Relaxed crystal structures

ScOCl (Pmmn), relaxed in r2SCAN+D4:
{"group": "Pmmn", "origin": 2, "cell": {"a": 3.461, "b": 3.942, "c": 8.17}, "sites": [["Sc", "2b", 0.25, 0.75, 0.1151], ["O", "2a", 0.25, 0.25, 0.0379], ["Cl", "2a", 0.25, 0.25, 0.6636]]}

ScHO (P21/c), relaxed in r2SCAN+D4:
{"group": "P2_1/c", "cell": {"a": 5.01, "b": 5.131, "c": 5.197, "beta": 100.15}, "sites": [["Sc", "4e", 0.3045, 0.0277, 0.2113], ["H", "4e", 0.0563, 0.3293, 0.3569], ["O", "4e", 0.4601, 0.7531, 0.4896]]}

ScHO (F-43m), relaxed in r2SCAN+D4:
{"group": "F-43m", "cell": {"a": 4.878}, "sites": [["Sc", "4a", 0, 0, 0], ["O", "4c", 0.25, 0.25, 0.25], ["H", "4d", 0.75, 0.75, 0.75]]}

YHO (Pnma), relaxed in r2SCAN+D4:
{"group": "Pnma", "cell": {"a": 7.499, "b": 3.744, "c": 5.3}, "sites": [["Y", "4c", 0.1255, 0.25, 0.277], ["O", "4c", 0.3567, 0.25, 0.0109], ["H", "4c", 0.3986, 0.25, 0.5118]]}

SbOF (Pnma), relaxed in rev-vdW-DF2:
{"group": "Pnma", "cell": {"a": 8.758, "b": 4.14, "c": 5.554}, "sites": [["Sb", "4c", 0.0707, 0.25, 0.7844], ["O", "4c", 0.9456, 0.25, 0.0921], ["F", "4c", 0.2759, 0.25, 0.9466]]}

AcHO (F-43m), relaxed in r2SCAN+D4:
{"group": "F-43m", "cell": {"a": 5.873}, "sites": [["Ac", "4a", 0, 0, 0], ["O", "4c", 0.25, 0.25, 0.25], ["H", "4d", 0.75, 0.75, 0.75]]}

AcHO (R-3m), relaxed in r2SCAN+D4:
{"group": "R-3m", "cell": {"a": 4.18, "c": 20.705}, "sites": [["Ac", "6c", 0, 0, 0.2429], ["O", "6c", 0, 0, 0.1214], ["H", "6c", 0, 0, 0.3707]]}

YHO (P42/mmc), relaxed in r2SCAN:
{"group": "P4_2/mmc", "cell": {"a": 3.727, "c": 10.633}, "sites": [["Y", "2a", 0, 0, 0], ["Y", "2f", 0.5, 0.5, 0.25], ["H", "4i", 0, 0.5, 0.1132], ["O", "4i", 0, 0.5, 0.3671]]}

AcHO (P42/mmc), relaxed in r2SCAN+D4:
{"group": "P4_2/mmc", "cell": {"a": 4.14, "c": 11.835}, "sites": [["Ac", "2a", 0, 0, 0], ["Ac", "2f", 0.5, 0.5, 0.25], ["H", "4i", 0, 0.5, 0.1166], ["O", "4i", 0, 0.5, 0.3692]]}

AcHO (P-43m), relaxed in r2SCAN:
{"group": "P-43m", "cell": {"a": 5.983}, "sites": [["Ac", "4e", 0.2664, 0.2664, 0.2664], ["H", "1a", 0, 0, 0], ["H", "3d", 0.5, 0, 0], ["O", "1b", 0.5, 0.5, 0.5], ["O", "3c", 0, 0.5, 0.5]]}

YHO (P-43m), relaxed in r2SCAN:
{"group": "P-43m", "cell": {"a": 5.371}, "sites": [["Y", "4e", 0.2673, 0.2673, 0.2673], ["H", "1a", 0, 0, 0], ["H", "3d", 0.5, 0, 0], ["O", "1b", 0.5, 0.5, 0.5], ["O", "3c", 0, 0.5, 0.5]]}

AcHO (Pnma), relaxed in r2SCAN:
{"group": "Pnma", "cell": {"a": 8.376, "b": 4.201, "c": 5.961}, "sites": [["Ac", "4c", 0.1277, 0.25, 0.2816], ["O", "4c", 0.3603, 0.25, 0.0119], ["H", "4c", 0.394, 0.25, 0.5118]]}

ScOBr (Cmcm), relaxed in r2SCAN+D4:
{"group": "Cmcm", "cell": {"a": 3.545, "b": 18.403, "c": 3.939}, "sites": [["Sc", "4c", 0, 0.6999, 0.25], ["O", "4c", 0, 0.265, 0.25], ["Br", "4c", 0, 0.0925, 0.25]]}
